Relaxed structures from a DFT study of interstitial H in amorphous In-Zn oxide (In:Zn = 1:2)

They can include metastable forms and reference structures, such as a clean host or a free molecule. Learned potentials proposed many of the starting structures, and made any amorphous part.

A periodic cell (HIn24O84Zn48, charge +1), relaxed in r2SCAN:
157
Lattice="12.459 0 0 0 12.459 0 0 0 12.459" pbc="T T T"
O 5.852 1.446 0.017
Zn 3.532 6.712 0.017
In 12.335 6.859 0.03
Zn 1.688 4.061 0.13
In 5.371 3.588 0.216
O 8.108 12.155 0.151
Zn 8.257 2.084 0.336
Zn 11.955 2.005 0.386
Zn 1.646 10.876 0.353
Zn 2.894 1.636 0.743
O 10.112 2.963 0.653
O 8.285 6.876 0.801
Zn 8.242 9.016 0.825
Zn 4.798 9.487 0.77
O 7.367 3.806 0.952
In 9.253 4.922 0.955
Zn 11.567 9.467 1.048
In 10.015 12.21 1.044
O 11.28 5.514 1.18
O 12.414 11.158 1.306
O 5.255 11.332 1.263
O 1.282 2.577 1.4
In 6.189 6.797 1.491
O 2.921 9.882 1.486
O 9.691 10.11 1.512
Zn 6.741 0.17 1.574
O 6.47 8.848 1.742
O 0.285 8.017 1.841
O 3.916 7.029 1.945
O 11.434 1.026 2.031
O 8.642 1.195 2.23
Zn 2.24 8.232 2.284
O 4.962 3.748 2.425
O 3.499 1.123 2.577
Zn 12.302 5.439 2.748
In 3.691 11.498 2.723
In 10.216 2.602 2.768
Zn 3.736 5.25 2.832
Zn 6.929 4.101 2.909
O 1.764 5.009 3.034
O 9.05 4.457 3.108
In 0.034 12.033 3.194
O 6.846 6.073 3.32
In 1.515 2.863 3.407
Zn 9.32 10.077 3.391
O 6.379 0.492 3.544
O 11.893 3.659 3.648
Zn 11.656 8.19 3.637
Zn 6.317 9.327 3.583
Zn 8.717 6.48 3.78
In 4.914 2.115 3.92
O 10.144 11.824 3.892
O 1.999 11.5 4.043
O 9.613 8.19 4.061
O 12.107 10.005 4.141
O 4.719 10.411 4.179
In 8.419 0.537 4.296
O 2.167 8.202 4.272
O 12.129 6.494 4.425
O 0.551 1.234 4.517
O 7.696 10.344 4.517
H 11.683 3.895 4.575
Zn 1.829 6.255 4.599
O 3.926 5.661 4.741
O 9.709 2.191 4.908
O 2.971 2.756 4.891
O 6.647 3.395 4.9
Zn 3.915 8.674 4.853
Zn 5.76 6.178 4.957
O 5.772 8.13 5.047
Zn 1.394 9.9 5.023
Zn 8.601 3.827 5.084
Zn 2.444 0.628 5.231
Zn 11.04 10.993 5.406
In 5.978 11.655 5.423
O 4.619 0.816 5.62
O 8.965 5.69 5.599
Zn 8.638 9.039 5.731
In 11.58 1.807 5.988
Zn 3.405 4.349 6.045
In 11.005 6.011 6.122
O 7.736 0.169 6.253
O 11.471 3.945 6.422
O 1.78 5.606 6.489
O 10.054 9.971 6.703
Zn 6.16 3.955 6.811
O 11.546 12.299 6.751
O 6.137 5.937 6.887
O 3.571 8.548 6.871
O 1.119 9.708 6.948
O 2.611 12.288 7.064
In 5.672 8.385 7.159
O 5.39 10.624 7.209
Zn 0.902 4.072 7.283
O 11.969 7.437 7.347
In 1.718 7.602 7.306
O 7.813 8.255 7.272
O 0.708 2.11 7.411
O 4.398 3.467 7.493
Zn 3.234 10.459 7.471
In 4.147 1.334 7.598
Zn 7.729 1.559 7.647
In 8.08 6.178 7.595
Zn 11.738 9.401 7.597
Zn 0.8 0.016 7.694
O 7.932 3.613 7.89
Zn 10.087 3.603 7.978
In 9.719 11.625 7.989
O 10.006 5.569 8.083
O 9.51 1.172 8.331
O 6.066 1.031 8.602
Zn 6.274 11.532 8.673
O 1.683 4.19 9.122
Zn 11.209 6.763 9.058
O 5.866 8.521 9.24
Zn 7.982 8.994 9.155
O 11.234 10.594 9.184
O 8.092 10.955 9.175
O 1.567 7.703 9.342
O 3.248 1.678 9.452
O 11.023 3.008 9.527
O 9.752 8.039 9.501
O 3.119 10.603 9.489
O 0.799 0.305 9.64
In 0.665 2.398 9.588
In 3.782 3.72 9.734
O 7.398 6.168 9.751
O 3.742 5.787 9.976
In 7.798 4.099 10.091
Zn 1.696 5.927 10.119
Zn 1.738 9.391 10.052
Zn 9.944 1.483 10.244
Zn 2.676 12.423 10.178
Zn 4.703 9.733 10.27
In 5.466 6.788 10.383
Zn 6.294 1.546 10.501
O 5.8 3.529 10.471
Zn 10.941 9.274 10.501
O 12.091 6.009 10.551
O 5.718 11.377 10.644
Zn 12.077 11.696 10.709
O 8.2 2.163 10.81
Zn 11.198 4.305 10.995
O 9.374 5.045 11.247
In 8.909 7.132 11.203
Zn 7.625 11.011 11.178
O 0.568 10.085 11.35
O 7.882 9.044 11.363
O 0.287 3.166 11.519
O 10.91 0.46 11.629
O 4.427 8.362 11.679
O 3.395 3.235 12.038
O 10.803 8.269 12.093
Zn 4.763 12.289 12.098
O 1.789 5.983 12.236
O 2.792 12.401 12.156
O 5.382 5.79 12.341

A periodic cell (HIn24O84Zn48, charge +1), relaxed in HSE06:
157
Lattice="12.459 0 0 0 12.459 0 0 0 12.459" pbc="T T T"
O 5.85 1.452 0.012
Zn 3.537 6.693 0.004
In 12.325 6.849 0.043
Zn 1.685 4.044 0.117
In 5.373 3.59 0.21
O 8.103 12.15 0.152
Zn 8.238 2.103 0.341
Zn 11.946 1.993 0.389
Zn 1.665 10.88 0.354
O 10.106 2.969 0.661
Zn 2.904 1.631 0.751
O 8.291 6.868 0.803
Zn 8.254 9.004 0.835
Zn 4.799 9.459 0.778
O 7.356 3.821 0.954
In 9.248 4.919 0.958
Zn 11.581 9.482 1.046
In 9.992 12.221 1.044
O 11.271 5.514 1.186
O 12.447 11.161 1.317
O 5.256 11.312 1.263
O 1.284 2.562 1.407
In 6.196 6.788 1.483
O 2.93 9.874 1.491
O 9.695 10.127 1.513
Zn 6.731 0.162 1.57
O 0.277 8.013 1.844
O 6.472 8.826 1.752
O 3.915 7.013 1.929
O 11.413 1.012 2.034
O 8.638 1.206 2.227
Zn 2.238 8.225 2.282
O 4.955 3.733 2.418
O 3.524 1.09 2.569
In 3.698 11.48 2.72
In 10.211 2.598 2.761
Zn 3.731 5.242 2.832
Zn 12.288 5.441 2.763
Zn 6.916 4.104 2.909
O 1.752 5.001 3.043
O 9.053 4.456 3.098
In 0.037 12.035 3.186
O 6.84 6.077 3.312
In 1.496 2.869 3.403
Zn 9.315 10.093 3.394
O 6.384 0.497 3.537
Zn 11.647 8.202 3.645
Zn 6.312 9.323 3.592
O 11.88 3.654 3.651
Zn 8.712 6.485 3.781
In 4.91 2.101 3.899
O 10.116 11.839 3.901
O 1.997 11.503 4.028
O 9.607 8.202 4.058
O 12.087 10.03 4.146
O 4.719 10.416 4.184
In 8.412 0.564 4.29
O 2.17 8.202 4.269
O 12.116 6.5 4.433
O 0.543 1.235 4.503
O 7.687 10.337 4.522
H 11.668 3.892 4.572
Zn 1.831 6.252 4.601
O 3.927 5.656 4.734
O 9.72 2.198 4.9
O 2.967 2.748 4.857
O 6.654 3.387 4.886
Zn 3.912 8.679 4.869
Zn 5.756 6.185 4.96
Zn 1.379 9.898 5.003
Zn 8.605 3.839 5.061
O 5.766 8.131 5.064
Zn 2.461 0.624 5.21
Zn 11.023 11.035 5.411
In 5.98 11.667 5.411
O 4.619 0.82 5.607
O 8.979 5.699 5.594
Zn 8.644 9.057 5.74
In 11.587 1.815 5.971
Zn 3.414 4.335 6.025
In 11.005 6.014 6.123
O 7.711 0.198 6.216
O 11.461 3.953 6.423
O 1.792 5.613 6.495
O 10.069 9.984 6.711
Zn 6.178 3.94 6.807
O 11.553 12.325 6.756
O 6.161 5.908 6.874
O 3.577 8.556 6.88
O 1.131 9.685 6.931
O 2.617 12.309 7.059
In 5.677 8.433 7.155
O 5.402 10.641 7.201
Zn 0.897 4.091 7.292
In 1.732 7.603 7.311
O 7.808 8.256 7.272
O 0.678 2.135 7.416
O 11.979 7.42 7.35
O 4.404 3.455 7.475
Zn 3.221 10.47 7.48
In 4.18 1.329 7.587
In 8.072 6.19 7.586
Zn 11.754 9.387 7.577
Zn 0.812 0.069 7.694
Zn 7.758 1.535 7.652
O 7.949 3.595 7.905
Zn 10.076 3.633 7.976
In 9.762 11.593 8.037
O 9.987 5.592 8.07
O 9.509 1.112 8.368
O 6.085 1.026 8.594
Zn 6.3 11.535 8.674
O 1.679 4.172 9.137
Zn 11.199 6.758 9.059
O 5.856 8.503 9.229
Zn 7.977 8.976 9.167
O 11.268 10.575 9.194
O 8.108 10.932 9.178
O 1.581 7.697 9.335
O 3.329 1.663 9.447
O 10.989 3.023 9.531
O 9.752 8.033 9.526
O 3.11 10.603 9.491
O 0.803 0.35 9.646
In 0.606 2.424 9.587
In 3.779 3.706 9.73
O 7.39 6.169 9.748
O 3.748 5.763 9.992
In 7.786 4.109 10.089
Zn 1.693 5.925 10.13
Zn 1.737 9.384 10.055
Zn 2.679 12.442 10.175
Zn 9.921 1.487 10.262
Zn 4.701 9.726 10.262
In 5.459 6.78 10.374
Zn 6.287 1.566 10.49
O 5.796 3.543 10.47
Zn 10.952 9.259 10.512
O 12.081 6.014 10.561
O 5.719 11.364 10.637
Zn 12.098 11.709 10.706
O 8.188 2.188 10.817
Zn 11.181 4.315 11.01
In 8.903 7.128 11.211
Zn 7.617 10.995 11.182
O 9.35 5.052 11.255
O 7.886 9.029 11.376
O 0.576 10.094 11.352
O 0.267 3.162 11.522
O 10.904 0.448 11.635
O 4.428 8.352 11.667
O 3.402 3.236 12.046
O 10.815 8.267 12.108
Zn 4.78 12.277 12.102
O 1.776 5.98 12.242
O 2.809 12.402 12.15
O 5.399 5.792 12.336

A periodic cell (HIn24O84Zn48, charge -1), relaxed in r2SCAN:
157
Lattice="12.459 0 0 0 12.459 0 0 0 12.459" pbc="T T T"
In 12.295 6.801 0.028
Zn 1.681 4.045 0.092
Zn 3.511 6.72 0.094
O 8.066 12.345 0.101
In 5.358 3.624 0.201
Zn 8.201 2.043 0.267
Zn 1.846 10.91 0.329
Zn 11.995 1.977 0.371
O 8.22 6.749 0.636
Zn 2.939 1.63 0.705
O 10.078 2.861 0.662
Zn 11.768 9.601 0.717
Zn 4.998 9.502 0.787
In 9.256 4.836 0.927
O 7.369 3.748 0.966
Zn 8.706 8.692 1.038
In 9.985 12.3 0.984
O 11.281 5.432 1.187
O 1.332 2.557 1.348
O 9.904 10.257 1.304
O 0.252 11.157 1.338
O 5.354 11.371 1.261
O 3.095 9.858 1.442
In 6.185 6.814 1.498
O 0.398 8.088 1.633
Zn 6.786 0.2 1.664
O 6.644 8.83 1.738
O 11.481 0.966 1.982
O 3.964 7.016 1.998
Zn 2.293 8.264 2.223
O 8.655 1.095 2.303
O 4.956 3.805 2.377
O 3.523 1.082 2.548
In 3.769 11.456 2.733
In 10.258 2.524 2.794
Zn 6.938 4.105 2.895
Zn 12.097 5.083 2.858
Zn 3.699 5.237 2.939
O 9.694 8.078 2.871
O 1.716 5.009 2.998
O 9.118 4.455 3.122
Zn 11.652 8.088 3.247
In 0.069 11.953 3.183
O 6.963 6.071 3.276
Zn 9.595 10.021 3.263
In 1.544 2.822 3.377
O 6.387 0.527 3.622
Zn 6.399 9.359 3.596
Zn 8.864 6.516 3.683
O 11.948 3.364 3.768
In 4.897 2.162 3.892
O 10.305 11.766 3.872
O 2.046 11.282 4.018
O 12.074 9.828 4.119
O 2.138 8.061 4.191
O 4.863 10.447 4.156
In 8.483 0.306 4.323
O 11.949 6.451 4.305
O 7.955 10.285 4.388
O 0.77 1.093 4.483
Zn 1.487 6.21 4.518
O 3.11 3.048 4.723
O 6.574 3.398 4.848
O 4.139 5.861 4.765
Zn 3.929 7.916 4.823
O 9.69 2.018 4.88
Zn 8.548 3.596 5.037
Zn 6.077 6.162 4.991
Zn 1.381 9.701 4.968
O 5.838 8.139 5.058
Zn 2.46 0.338 5.216
Zn 11.191 10.96 5.428
In 5.863 11.726 5.447
O 4.431 0.833 5.572
O 9.131 7.105 5.581
In 11.722 2.021 5.715
Zn 8.652 9.034 5.753
H 9.032 4.777 5.91
Zn 3.486 4.497 5.992
In 10.878 5.973 6.06
O 7.663 0.066 6.272
O 1.807 5.628 6.386
O 11.484 4.004 6.572
O 11.504 12.434 6.637
O 10.104 9.975 6.686
O 3.515 8.473 6.813
Zn 6.251 3.976 6.867
O 6.347 5.931 6.891
O 1.063 9.638 6.929
In 5.58 8.562 7.142
O 2.552 12.243 7.117
O 5.241 10.711 7.247
O 0.799 2.152 7.292
Zn 0.892 4.141 7.262
O 11.956 7.334 7.349
In 1.676 7.551 7.312
O 7.648 8.596 7.379
O 4.412 3.518 7.455
Zn 3.083 10.39 7.466
Zn 0.707 0.109 7.598
In 4.022 1.397 7.555
In 8.176 6.572 7.616
Zn 7.659 1.451 7.688
Zn 11.681 9.29 7.659
O 7.867 3.423 7.928
Zn 10 3.547 7.899
In 9.701 11.61 7.939
O 9.878 5.525 8.068
O 9.444 1.109 8.35
O 5.922 1.023 8.605
Zn 6.184 11.537 8.728
Zn 11.162 6.684 9.04
O 1.654 4.22 9.089
O 11.108 10.502 9.238
O 8.041 11.06 9.197
O 1.564 7.691 9.343
O 9.605 7.909 9.334
O 5.748 8.53 9.274
Zn 7.773 9.11 9.275
O 3.11 1.721 9.405
O 11.01 2.966 9.448
In 0.66 2.391 9.502
O 3.007 10.551 9.497
O 0.724 0.281 9.569
In 3.755 3.735 9.708
O 7.343 6.188 9.757
O 3.711 5.799 9.883
In 7.785 4.102 9.977
Zn 1.676 5.921 10.128
Zn 1.576 9.36 10.078
Zn 2.607 12.411 10.104
Zn 9.919 1.468 10.216
Zn 4.556 9.701 10.319
O 5.777 3.589 10.436
In 5.411 6.762 10.389
Zn 6.257 1.617 10.462
O 12.067 5.965 10.534
Zn 10.284 9.369 10.541
O 8.167 2.181 10.748
O 5.696 11.267 10.684
Zn 12.033 11.63 10.655
Zn 11.193 4.242 10.917
In 8.881 7.019 11.108
O 9.371 4.951 11.198
Zn 7.628 11.075 11.238
O 8.283 9.198 11.322
O 0.588 10.137 11.441
O 0.282 3.128 11.468
O 10.909 0.442 11.573
O 4.479 8.333 11.744
O 3.393 3.25 11.976
O 10.758 8.196 12.025
Zn 4.829 12.304 12.093
O 2.875 12.433 12.062
O 1.795 5.969 12.205
O 5.815 1.504 12.427
O 5.345 5.79 12.351

A periodic cell (HIn24O84Zn48, charge -1), relaxed in HSE06:
157
Lattice="12.459 0 0 0 12.459 0 0 0 12.459" pbc="T T T"
Zn 1.671 4.028 0.076
Zn 3.512 6.699 0.069
In 12.284 6.8 0.055
O 8.059 12.313 0.115
In 5.357 3.636 0.188
Zn 8.163 2.041 0.279
Zn 1.904 10.936 0.325
Zn 11.994 1.963 0.373
O 8.251 6.74 0.62
Zn 2.952 1.634 0.721
O 10.07 2.862 0.657
Zn 11.879 9.653 0.742
Zn 4.96 9.476 0.808
In 9.249 4.82 0.911
O 7.358 3.768 0.958
Zn 9.075 8.557 0.96
In 9.971 12.319 0.978
O 11.26 5.437 1.191
O 9.995 10.292 1.312
O 5.333 11.368 1.265
O 1.332 2.548 1.35
O 0.343 11.217 1.36
In 6.207 6.828 1.474
O 3.092 9.857 1.47
O 0.412 8.091 1.641
Zn 6.78 0.162 1.676
O 6.526 8.81 1.775
O 11.462 0.96 1.988
O 3.931 6.98 1.967
Zn 2.313 8.241 2.236
O 8.649 1.117 2.289
O 4.942 3.792 2.359
O 3.544 1.062 2.549
In 10.256 2.524 2.778
In 3.772 11.445 2.751
Zn 6.916 4.112 2.88
Zn 12.075 5.095 2.87
Zn 3.682 5.228 2.921
O 9.74 8.079 2.859
O 1.694 5.002 3.013
O 9.122 4.456 3.107
Zn 9.537 10.042 3.229
In 0.07 11.967 3.193
O 6.963 6.076 3.254
Zn 11.686 8.125 3.278
In 1.514 2.833 3.372
O 6.399 0.535 3.619
Zn 6.369 9.345 3.616
Zn 8.866 6.526 3.659
O 11.931 3.364 3.753
In 4.889 2.158 3.872
O 10.264 11.781 3.875
O 2.056 11.311 4.035
O 12.079 9.882 4.128
O 2.127 8.065 4.211
O 4.871 10.482 4.184
In 8.478 0.351 4.316
O 11.947 6.465 4.315
O 7.954 10.228 4.393
O 0.749 1.108 4.481
Zn 1.48 6.207 4.529
O 3.091 3.027 4.698
O 6.574 3.381 4.814
O 4.123 5.841 4.751
O 9.697 2.035 4.867
Zn 3.898 7.872 4.883
Zn 8.555 3.622 4.992
Zn 6.057 6.165 4.963
Zn 1.388 9.725 4.968
O 5.803 8.132 5.089
Zn 2.469 0.378 5.208
Zn 11.138 10.993 5.425
In 5.864 11.759 5.446
O 4.447 0.861 5.575
O 9.144 7.094 5.558
In 11.709 2.03 5.711
Zn 8.662 9.026 5.773
Zn 3.479 4.473 5.976
H 8.997 4.767 5.95
In 10.884 5.997 6.063
O 7.652 0.088 6.237
O 1.815 5.638 6.401
O 11.471 4.026 6.552
O 11.505 12.448 6.642
O 10.115 9.975 6.709
Zn 6.259 3.93 6.839
O 6.35 5.868 6.844
O 3.52 8.472 6.85
O 1.08 9.628 6.933
In 5.583 8.617 7.14
O 2.561 12.272 7.11
O 5.255 10.735 7.249
O 0.756 2.177 7.296
Zn 0.874 4.16 7.269
In 1.685 7.555 7.331
O 4.412 3.504 7.442
O 11.969 7.329 7.353
O 7.646 8.54 7.376
Zn 3.072 10.41 7.476
Zn 0.716 0.146 7.59
In 4.056 1.393 7.558
In 8.145 6.52 7.552
Zn 7.693 1.427 7.691
Zn 11.705 9.289 7.652
O 7.878 3.406 7.938
Zn 9.99 3.591 7.888
O 9.867 5.56 8.046
In 9.745 11.573 7.998
O 9.446 1.048 8.388
O 5.943 1.017 8.598
Zn 6.218 11.539 8.737
Zn 11.156 6.691 9.04
O 1.634 4.212 9.103
O 8.059 11.018 9.199
O 5.748 8.527 9.261
Zn 7.792 9.078 9.26
O 11.134 10.472 9.272
O 3.147 1.725 9.389
O 10.981 2.984 9.44
O 1.541 7.69 9.351
O 9.613 7.895 9.372
In 0.612 2.408 9.496
O 3.005 10.56 9.501
O 0.723 0.315 9.569
In 3.741 3.729 9.705
O 7.3 6.165 9.724
O 3.699 5.781 9.9
In 7.754 4.085 9.969
Zn 1.652 5.92 10.142
Zn 1.596 9.359 10.094
Zn 2.607 12.435 10.098
Zn 9.905 1.48 10.233
Zn 4.568 9.711 10.31
O 5.758 3.586 10.428
In 5.382 6.772 10.368
Zn 6.25 1.621 10.458
O 12.034 5.984 10.562
Zn 10.281 9.337 10.57
O 5.709 11.266 10.684
Zn 12.055 11.64 10.658
O 8.154 2.186 10.76
Zn 11.174 4.253 10.919
In 8.797 6.977 11.06
O 9.33 4.94 11.178
O 8.299 9.16 11.317
Zn 7.62 11.018 11.266
O 0.26 3.123 11.462
O 0.615 10.153 11.459
O 10.908 0.438 11.578
O 4.441 8.332 11.714
O 3.398 3.26 11.981
O 2.905 12.456 12.046
O 10.76 8.217 12.102
Zn 4.854 12.306 12.103
O 1.771 5.963 12.207
O 5.376 5.806 12.333
O 5.825 1.521 12.423

A periodic cell (In24O84Zn48), relaxed in r2SCAN:
156
Lattice="12.459 0 0 0 12.459 0 0 0 12.459" pbc="T T T"
Zn 1.677 4.068 0.122
Zn 3.505 6.735 0.079
In 12.265 6.795 0.055
O 8.069 12.396 0.114
Zn 8.142 2.041 0.212
In 5.357 3.661 0.193
Zn 1.861 10.94 0.338
Zn 11.987 1.994 0.391
Zn 2.933 1.649 0.713
O 10.015 2.848 0.715
O 8.22 6.759 0.675
Zn 11.79 9.619 0.706
Zn 5.024 9.556 0.792
In 9.231 4.826 0.939
O 7.368 3.752 0.99
In 9.99 12.308 0.985
Zn 8.718 8.704 1.095
O 11.223 5.457 1.25
O 9.928 10.265 1.324
O 5.388 11.426 1.298
O 1.328 2.569 1.359
O 3.123 9.889 1.447
O 0.274 11.168 1.357
In 6.161 6.87 1.503
O 0.408 8.1 1.624
Zn 6.836 0.197 1.758
O 6.663 8.874 1.753
O 11.481 0.975 1.985
O 3.954 7.022 1.992
Zn 2.307 8.289 2.21
O 8.672 1.003 2.394
O 4.947 3.816 2.391
O 3.507 1.102 2.562
In 10.229 2.49 2.829
In 3.772 11.478 2.75
Zn 6.885 4.171 2.886
Zn 12.092 5.066 2.889
O 9.708 8.072 2.909
O 1.701 5.011 3.003
Zn 3.687 5.258 2.95
Zn 11.68 8.067 3.23
In 0.083 11.97 3.193
O 9.043 4.397 3.306
O 6.942 6.112 3.276
Zn 9.722 10.029 3.29
In 1.535 2.823 3.388
Zn 6.437 9.41 3.618
O 6.39 0.606 3.704
Zn 8.848 6.513 3.67
O 11.923 3.34 3.771
In 4.858 2.187 3.903
O 10.396 11.79 3.932
O 2.052 11.285 4.037
O 12.073 9.798 4.122
O 2.156 8.079 4.178
O 4.9 10.497 4.169
O 11.969 6.456 4.317
In 8.517 0.192 4.381
O 8.046 10.287 4.374
O 0.776 1.1 4.504
Zn 1.511 6.234 4.513
O 3.098 3.094 4.729
O 4.127 5.892 4.779
Zn 3.942 7.95 4.826
O 6.501 3.557 4.941
O 9.665 2.003 4.969
Zn 8.369 3.366 4.979
Zn 6.071 6.183 5.013
Zn 1.387 9.695 4.972
O 5.853 8.171 5.056
Zn 2.444 0.327 5.25
Zn 11.265 10.933 5.475
In 5.823 11.786 5.497
O 4.395 0.882 5.6
O 9.09 6.952 5.606
In 11.724 2.008 5.732
Zn 8.683 8.994 5.748
Zn 3.451 4.534 6.003
In 10.942 6.036 6.089
O 7.67 0.036 6.315
O 1.765 5.649 6.396
O 11.413 4.009 6.519
O 10.117 9.958 6.69
O 11.513 12.429 6.669
O 3.522 8.49 6.817
O 6.338 6.009 6.934
O 1.068 9.654 6.936
Zn 6.169 4.064 6.965
In 5.59 8.579 7.145
O 2.542 12.266 7.153
O 0.772 2.185 7.313
Zn 0.858 4.156 7.269
In 1.69 7.572 7.337
O 5.226 10.732 7.273
O 11.962 7.365 7.396
O 7.665 8.64 7.373
O 4.353 3.569 7.493
Zn 3.084 10.408 7.492
Zn 0.701 0.127 7.641
In 3.984 1.441 7.58
Zn 7.662 1.475 7.692
In 8.177 6.626 7.69
Zn 11.698 9.321 7.706
O 7.891 3.473 7.816
Zn 10.031 3.518 7.913
In 9.681 11.623 7.922
O 9.87 5.51 8.014
O 9.456 1.143 8.326
O 5.911 1.064 8.579
Zn 6.176 11.572 8.744
O 1.627 4.255 9.1
Zn 11.138 6.681 9.056
O 8.039 11.104 9.206
O 9.579 7.892 9.337
O 5.761 8.552 9.279
Zn 7.762 9.155 9.285
O 11.09 10.52 9.25
O 3.09 1.758 9.437
O 1.557 7.715 9.364
In 0.677 2.411 9.54
O 11.024 2.972 9.465
O 3.014 10.568 9.522
O 0.73 0.303 9.604
In 3.73 3.78 9.734
O 7.348 6.205 9.776
In 7.8 4.128 9.941
O 3.69 5.84 9.938
Zn 1.587 9.379 10.108
Zn 2.617 12.427 10.13
Zn 9.922 1.466 10.205
Zn 1.647 5.948 10.151
Zn 4.571 9.726 10.337
Zn 6.227 1.668 10.427
O 5.78 3.643 10.401
In 5.414 6.787 10.397
Zn 10.266 9.38 10.545
O 12.044 5.978 10.553
O 8.163 2.208 10.69
O 5.702 11.3 10.702
Zn 12.026 11.644 10.664
Zn 11.181 4.255 10.923
In 8.876 7.044 11.148
O 9.362 4.963 11.21
O 8.287 9.231 11.318
Zn 7.634 11.113 11.251
O 0.264 3.157 11.5
O 0.586 10.161 11.459
O 10.901 0.461 11.577
O 4.506 8.358 11.765
O 3.39 3.28 11.989
O 10.744 8.201 12.03
Zn 4.868 12.354 12.126
O 2.907 12.454 12.081
O 1.773 5.986 12.226
O 5.843 1.566 12.386
O 5.355 5.812 12.359

A periodic cell (HIn24O84Zn48, charge +1), relaxed in r2SCAN:
157
Lattice="12.459 0 0 0 12.459 0 0 0 12.459" pbc="T T T"
O 5.858 1.441 0.036
Zn 1.693 4.038 0.124
In 12.342 6.832 0.062
In 5.385 3.572 0.226
O 8.077 12.075 0.167
Zn 11.975 1.965 0.344
Zn 1.663 10.814 0.284
Zn 8.258 2.119 0.417
Zn 2.883 1.603 0.714
O 10.126 2.961 0.704
Zn 4.822 9.441 0.745
O 8.299 6.858 0.806
Zn 8.238 9.006 0.82
In 9.282 4.924 0.949
Zn 11.55 9.425 1.049
In 9.985 12.162 1.018
O 7.387 3.828 1.148
O 11.296 5.494 1.206
O 5.253 11.289 1.23
O 0.013 11.066 1.273
O 1.288 2.544 1.37
O 2.931 9.82 1.43
In 6.211 6.763 1.496
O 9.694 10.075 1.522
Zn 6.72 0.14 1.556
O 6.478 8.813 1.752
O 11.476 0.91 1.946
O 3.929 6.999 1.921
O 0.278 8.006 1.855
O 8.663 1.189 2.212
Zn 2.236 8.194 2.26
O 4.87 3.701 2.402
O 3.483 1.034 2.52
In 3.68 11.425 2.677
In 10.337 2.463 2.772
Zn 3.692 5.239 2.811
Zn 12.268 5.286 2.809
Zn 6.754 4.062 2.999
O 1.743 5 3.021
In 0.082 11.951 3.137
O 9.302 4.662 3.18
O 6.845 6.021 3.342
In 1.413 2.859 3.388
Zn 9.319 10.106 3.406
O 6.354 0.506 3.511
H 10.208 4.748 3.53
Zn 11.643 8.18 3.644
Zn 6.32 9.325 3.58
O 11.853 3.546 3.715
In 4.817 2.049 3.868
Zn 8.602 6.624 3.89
O 10.104 11.858 3.862
O 2.018 11.414 4.021
O 9.591 8.242 4.101
O 12.058 10.013 4.161
O 4.718 10.39 4.162
In 8.379 0.554 4.29
O 2.155 8.173 4.252
O 12.069 6.471 4.413
O 0.581 1.133 4.458
O 7.668 10.376 4.516
Zn 1.78 6.239 4.576
O 3.912 5.628 4.721
O 2.933 2.731 4.826
Zn 3.902 8.664 4.838
O 9.639 2.218 4.881
O 6.637 3.416 4.895
Zn 5.718 6.171 4.979
O 5.769 8.116 5.036
Zn 1.359 9.853 5.015
Zn 2.429 0.568 5.196
Zn 8.557 3.808 5.194
Zn 11.045 11.13 5.4
In 5.95 11.654 5.412
O 4.574 0.798 5.605
O 8.942 5.683 5.622
In 11.655 2.01 5.799
Zn 8.634 9.12 5.759
Zn 3.358 4.302 5.995
In 11.008 5.941 6.134
O 7.679 0.198 6.239
O 1.762 5.608 6.462
O 11.426 3.949 6.624
O 11.465 0.03 6.702
O 10.06 10.058 6.678
Zn 6.113 3.979 6.842
O 3.555 8.547 6.848
O 6.122 5.955 6.907
O 1.088 9.68 6.936
O 2.567 12.274 7.05
In 5.66 8.402 7.148
O 5.368 10.626 7.197
O 0.779 2.153 7.337
Zn 0.899 4.11 7.317
O 11.935 7.416 7.339
In 1.696 7.591 7.281
O 7.808 8.28 7.264
Zn 3.201 10.455 7.447
O 4.355 3.462 7.474
Zn 0.735 0.103 7.615
In 4.088 1.332 7.585
Zn 7.657 1.558 7.646
In 8.069 6.208 7.607
Zn 11.694 9.387 7.563
O 7.881 3.602 7.875
Zn 10.05 3.567 8.04
In 9.723 11.681 7.997
O 9.947 5.555 8.144
O 9.385 1.181 8.427
O 6.004 1.03 8.616
Zn 6.258 11.533 8.663
O 1.685 4.209 9.14
Zn 11.191 6.747 9.058
O 5.863 8.518 9.224
Zn 7.992 9.003 9.152
O 11.219 10.599 9.153
O 8.077 10.957 9.163
O 1.576 7.681 9.316
O 3.192 1.688 9.441
O 9.761 8.059 9.501
O 3.115 10.594 9.464
O 0.772 0.309 9.584
In 0.671 2.399 9.553
O 11.014 2.963 9.565
In 3.772 3.713 9.758
O 7.403 6.168 9.758
O 3.748 5.778 10.039
Zn 1.725 9.384 9.985
In 7.798 4.1 10.077
Zn 1.69 5.931 10.136
Zn 2.643 12.41 10.138
Zn 9.902 1.476 10.299
Zn 4.691 9.72 10.255
In 5.482 6.789 10.38
Zn 6.304 1.539 10.511
O 5.804 3.521 10.479
Zn 11.004 9.26 10.491
O 12.084 6.012 10.561
O 5.702 11.366 10.632
Zn 12.061 11.702 10.658
O 8.181 2.195 10.904
Zn 11.213 4.299 10.984
In 8.93 7.132 11.201
Zn 7.604 10.979 11.159
O 9.373 5.03 11.255
O 0.542 10.068 11.275
O 7.853 9.01 11.363
O 0.299 3.15 11.5
O 10.893 0.428 11.627
O 4.446 8.327 11.657
O 3.408 3.217 12.028
O 10.808 8.241 12.084
Zn 4.754 12.276 12.084
O 2.785 12.368 12.112
O 1.791 5.962 12.245
O 5.424 5.752 12.344
Zn 3.554 6.664 12.447
